Relaxed structures from a DFT study of CH3C(C)CH2 adsorbed on Al/Ni-terminated NiAl(110)

They can include metastable forms and reference structures, such as a clean host or a free molecule. Learned potentials proposed many of the starting structures, and made any amorphous part.

A slab (Al32C4H5Ni32), relaxed in rev-vdW-DF2 with the first 32 atoms held:
73
Lattice="9.9787 0 0 -3.3262 9.408 0 0 0 22.5" pbc="T T F"
Ni 0 0 6
Al 2.495 0 6
Ni 4.989 0 6
Al 7.484 0 6
Al -0.832 2.352 6
Ni 1.663 2.352 6
Al 4.158 2.352 6
Ni 6.652 2.352 6
Ni -1.663 4.704 6
Al 0.832 4.704 6
Ni 3.326 4.704 6
Al 5.821 4.704 6
Al -2.495 7.056 6
Ni 0 7.056 6
Al 2.495 7.056 6
Ni 4.989 7.056 6
Al 0.832 1.176 8.037
Ni 3.326 1.176 8.037
Al 5.821 1.176 8.037
Ni 8.316 1.176 8.037
Ni 0 3.528 8.037
Al 2.495 3.528 8.037
Ni 4.989 3.528 8.037
Al 7.484 3.528 8.037
Al -0.832 5.88 8.037
Ni 1.663 5.88 8.037
Al 4.158 5.88 8.037
Ni 6.653 5.88 8.037
Ni -1.663 8.232 8.037
Al 0.832 8.232 8.037
Ni 3.326 8.232 8.037
Al 5.821 8.232 8.037
Al 7.464 0.008 10.037
Ni 6.632 2.359 10.04
Al 9.142 2.35 10.049
Ni -1.652 4.694 10.026
Al 0.837 4.703 10.033
Ni 0.005 7.043 10.01
Al 7.48 7.049 10.041
Ni 4.976 7.073 10.017
Ni 6.634 9.402 10.015
Al 2.485 0 10.079
Ni 4.947 0.047 10.118
Ni 1.683 2.354 10.073
Al 4.149 2.363 10.112
Ni 3.327 4.686 10.056
Al 5.822 4.715 10.063
Al 2.496 7.067 10.051
Ni 8.278 1.169 11.974
Ni 0.049 3.523 11.961
Ni 1.69 5.838 11.964
Ni 6.681 5.911 11.986
Ni -1.699 8.159 11.979
Ni 3.314 8.292 11.983
Al 0.741 1.144 12.107
Al 5.802 1.263 12.124
Al 2.536 3.548 12.15
Al 0.849 8.101 12.127
Al 7.582 3.551 12.187
Ni 5.202 3.708 12.184
Al -0.81 5.856 12.168
Al 4.171 5.957 12.155
Al 5.802 8.234 12.177
Ni 3.142 0.861 12.302
C 4.052 2.492 13.083
C 3.808 1.581 14.15
C 2.456 1.076 14.248
H 1.649 1.819 14.318
H 5.884 1.232 14.741
H 2.28 0.189 14.865
C 4.856 1.048 15.094
H 1.407 9.377 15.274
H 4.745 1.563 16.064

A slab (Al32C4H5Ni32), relaxed in rev-vdW-DF2 with the first 32 atoms held:
73
Lattice="9.9787 0 0 -3.3262 9.408 0 0 0 22.5" pbc="T T F"
Ni 0 0 6
Al 2.495 0 6
Ni 4.989 0 6
Al 7.484 0 6
Al -0.832 2.352 6
Ni 1.663 2.352 6
Al 4.158 2.352 6
Ni 6.652 2.352 6
Ni -1.663 4.704 6
Al 0.832 4.704 6
Ni 3.326 4.704 6
Al 5.821 4.704 6
Al -2.495 7.056 6
Ni 0 7.056 6
Al 2.495 7.056 6
Ni 4.989 7.056 6
Al 0.832 1.176 8.037
Ni 3.326 1.176 8.037
Al 5.821 1.176 8.037
Ni 8.316 1.176 8.037
Ni 0 3.528 8.037
Al 2.495 3.528 8.037
Ni 4.989 3.528 8.037
Al 7.484 3.528 8.037
Al -0.832 5.88 8.037
Ni 1.663 5.88 8.037
Al 4.158 5.88 8.037
Ni 6.653 5.88 8.037
Ni -1.663 8.232 8.037
Al 0.832 8.232 8.037
Ni 3.326 8.232 8.037
Al 5.821 8.232 8.037
Al 2.496 0.007 10.024
Ni 1.659 2.35 10.018
Al 4.147 2.355 10.044
Al 9.14 2.359 10.041
Al 0.821 4.704 10.036
Ni 3.316 4.687 10.009
Al 5.805 4.72 10.026
Ni 8.304 4.713 10.006
Ni -0.013 7.051 10.001
Ni 5.008 0.019 10.066
Ni 6.632 2.346 10.06
Al 2.489 7.051 10.052
Ni 5.003 7.122 10.121
Al 7.476 7.061 10.055
Ni 6.638 9.397 10.071
Al 7.479 0.015 10.159
Ni 6.621 5.864 11.944
Ni -1.635 8.267 11.935
Ni 3.294 1.177 11.959
Ni -0.007 3.558 11.964
Ni 4.972 3.562 11.95
Ni 1.604 5.839 11.97
Ni 8.431 1.338 12.104
Al 7.47 3.596 12.14
Al 4.112 5.848 12.114
Ni 3.174 8.087 12.092
Al 0.769 8.21 12.122
Al 0.859 1.213 12.156
Al 5.721 1.26 12.211
Al 2.481 3.531 12.163
Al -0.862 5.894 12.156
Al 5.893 8.24 12.332
C 7.171 0.266 13.103
C 4.036 8.725 14.112
C 5.427 8.204 14.307
H 5.471 7.24 14.837
H 6.063 8.934 14.836
H 2.022 8.854 14.934
C 3.013 8.448 15.186
H 2.918 7.368 15.375
H 3.354 8.912 16.129

A slab (Al32C4H5Ni32), relaxed in rev-vdW-DF2 with the first 32 atoms held:
73
Lattice="9.9787 0 0 -3.3262 9.408 0 0 0 22.5" pbc="T T F"
Ni 0 0 6
Al 2.495 0 6
Ni 4.989 0 6
Al 7.484 0 6
Al -0.832 2.352 6
Ni 1.663 2.352 6
Al 4.158 2.352 6
Ni 6.652 2.352 6
Ni -1.663 4.704 6
Al 0.832 4.704 6
Ni 3.326 4.704 6
Al 5.821 4.704 6
Al -2.495 7.056 6
Ni 0 7.056 6
Al 2.495 7.056 6
Ni 4.989 7.056 6
Al 0.832 1.176 8.037
Ni 3.326 1.176 8.037
Al 5.821 1.176 8.037
Ni 8.316 1.176 8.037
Ni 0 3.528 8.037
Al 2.495 3.528 8.037
Ni 4.989 3.528 8.037
Al 7.484 3.528 8.037
Al -0.832 5.88 8.037
Ni 1.663 5.88 8.037
Al 4.158 5.88 8.037
Ni 6.653 5.88 8.037
Ni -1.663 8.232 8.037
Al 0.832 8.232 8.037
Ni 3.326 8.232 8.037
Al 5.821 8.232 8.037
Al 2.496 0.001 10.038
Ni 9.966 0.009 10.022
Ni 1.648 2.357 10.018
Al 9.136 2.357 10.04
Ni 3.343 4.718 10.046
Al -2.488 7.066 10.043
Ni 0.015 7.05 10.021
Al 2.503 7.052 10.04
Ni 1.676 9.399 10.022
Al 7.484 0.001 10.067
Al 4.153 2.348 10.053
Ni 6.653 2.378 10.058
Al 0.829 4.704 10.063
Al 5.817 4.703 10.105
Ni 8.29 4.692 10.055
Ni 4.986 7.03 10.058
Ni 3.3 1.14 11.97
Ni 8.301 1.23 11.983
Ni -0.058 3.521 11.976
Ni 1.718 5.886 11.976
Ni 3.341 8.179 11.98
Ni -1.638 8.266 11.968
Al 2.415 3.503 12.148
Ni 6.811 6.099 12.13
Al 5.822 1.1 12.171
Al 0.818 1.183 12.167
Ni 4.821 3.304 12.158
Al 7.41 3.582 12.189
Al 4.227 5.831 12.192
Al -0.758 5.903 12.155
Al 0.843 8.224 12.17
Al 5.819 8.304 12.171
C 5.819 4.708 13.09
C 5.769 4.721 14.572
H 3.647 4.511 14.78
H 7.782 4.062 15.023
H 7.567 5.817 15.046
C 4.615 4.62 15.273
C 7.079 4.865 15.31
H 4.615 4.643 16.364
H 6.936 4.827 16.398

A slab (Al32C4H5Ni32), relaxed in rev-vdW-DF2 with the first 32 atoms held:
73
Lattice="9.9787 0 0 -3.3262 9.408 0 0 0 22.5" pbc="T T F"
Ni 0 0 6
Al 2.495 0 6
Ni 4.989 0 6
Al 7.484 0 6
Al -0.832 2.352 6
Ni 1.663 2.352 6
Al 4.158 2.352 6
Ni 6.652 2.352 6
Ni -1.663 4.704 6
Al 0.832 4.704 6
Ni 3.326 4.704 6
Al 5.821 4.704 6
Al -2.495 7.056 6
Ni 0 7.056 6
Al 2.495 7.056 6
Ni 4.989 7.056 6
Al 0.832 1.176 8.037
Ni 3.326 1.176 8.037
Al 5.821 1.176 8.037
Ni 8.316 1.176 8.037
Ni 0 3.528 8.037
Al 2.495 3.528 8.037
Ni 4.989 3.528 8.037
Al 7.484 3.528 8.037
Al -0.832 5.88 8.037
Ni 1.663 5.88 8.037
Al 4.158 5.88 8.037
Ni 6.653 5.88 8.037
Ni -1.663 8.232 8.037
Al 0.832 8.232 8.037
Ni 3.326 8.232 8.037
Al 5.821 8.232 8.037
Ni 4.976 0.008 10.022
Al 7.483 0 10.039
Al 9.141 2.344 10.046
Al 4.15 2.356 10.04
Ni 6.639 2.358 10.021
Ni 3.309 4.69 10.046
Al -2.485 7.052 10.04
Ni 5.004 7.051 10.018
Ni -3.314 9.401 10.022
Al 2.494 -0.001 10.066
Ni 1.666 2.378 10.058
Ni -1.638 4.717 10.054
Al 0.835 4.705 10.104
Al 5.823 4.705 10.062
Ni -0.002 7.031 10.054
Al 2.498 7.059 10.056
Ni 8.29 1.142 11.97
Ni 3.311 1.229 11.979
Ni 4.935 3.523 11.976
Ni 6.71 5.887 11.975
Ni -1.648 8.18 11.982
Ni 3.352 8.269 11.972
Ni -0.16 3.31 12.138
Al 4.239 5.906 12.15
Al 0.833 1.104 12.171
Al 5.809 1.185 12.169
Al 7.41 3.505 12.158
Al 2.425 3.576 12.185
Al -0.758 5.828 12.182
Ni 1.833 6.108 12.168
Al 5.835 8.226 12.167
Al 0.829 8.309 12.171
C 0.836 4.702 13.087
C 0.886 4.718 14.569
H 3.019 4.67 14.775
H -1.027 5.637 14.998
H -1.033 3.869 15.073
C 2.045 4.692 15.269
C -0.43 4.76 15.309
H 2.045 4.693 16.36
H -0.282 4.814 16.396

A slab (Al32C4H5Ni32), relaxed in rev-vdW-DF2 with the first 32 atoms held:
73
Lattice="9.9787 0 0 -3.3262 9.408 0 0 0 22.5" pbc="T T F"
Ni 0 0 6
Al 2.495 0 6
Ni 4.989 0 6
Al 7.484 0 6
Al -0.832 2.352 6
Ni 1.663 2.352 6
Al 4.158 2.352 6
Ni 6.652 2.352 6
Ni -1.663 4.704 6
Al 0.832 4.704 6
Ni 3.326 4.704 6
Al 5.821 4.704 6
Al -2.495 7.056 6
Ni 0 7.056 6
Al 2.495 7.056 6
Ni 4.989 7.056 6
Al 0.832 1.176 8.037
Ni 3.326 1.176 8.037
Al 5.821 1.176 8.037
Ni 8.316 1.176 8.037
Ni 0 3.528 8.037
Al 2.495 3.528 8.037
Ni 4.989 3.528 8.037
Al 7.484 3.528 8.037
Al -0.832 5.88 8.037
Ni 1.663 5.88 8.037
Al 4.158 5.88 8.037
Ni 6.653 5.88 8.037
Ni -1.663 8.232 8.037
Al 0.832 8.232 8.037
Ni 3.326 8.232 8.037
Al 5.821 8.232 8.037
Al 2.496 0 10.039
Ni 9.967 0.007 10.022
Ni 1.649 2.357 10.018
Al 9.137 2.356 10.04
Ni 3.343 4.718 10.046
Ni 0.014 7.05 10.021
Al -2.489 7.064 10.045
Al 2.503 7.052 10.04
Ni 1.677 9.4 10.022
Al 7.485 0.001 10.066
Al 4.154 2.349 10.056
Ni 6.654 2.377 10.054
Al 0.829 4.704 10.062
Al 5.817 4.703 10.105
Ni 8.29 4.691 10.055
Ni 4.987 7.03 10.058
Ni 3.3 1.139 11.972
Ni 8.301 1.229 11.982
Ni -0.058 3.521 11.975
Ni 1.718 5.885 11.976
Ni 3.341 8.179 11.979
Ni -1.638 8.266 11.97
Al 2.414 3.502 12.15
Ni 6.813 6.098 12.137
Al 5.823 1.099 12.171
Al 0.818 1.182 12.167
Ni 4.819 3.301 12.168
Al 7.41 3.58 12.183
Al 4.227 5.832 12.186
Al -0.757 5.903 12.157
Al 0.844 8.223 12.169
Al 5.819 8.304 12.171
C 5.817 4.707 13.088
C 5.768 4.698 14.57
H 3.635 4.726 14.776
H 7.693 3.802 14.998
H 7.678 5.57 15.073
C 4.61 4.716 15.27
C 7.085 4.671 15.309
H 6.938 4.616 16.396
H 4.611 4.721 16.361
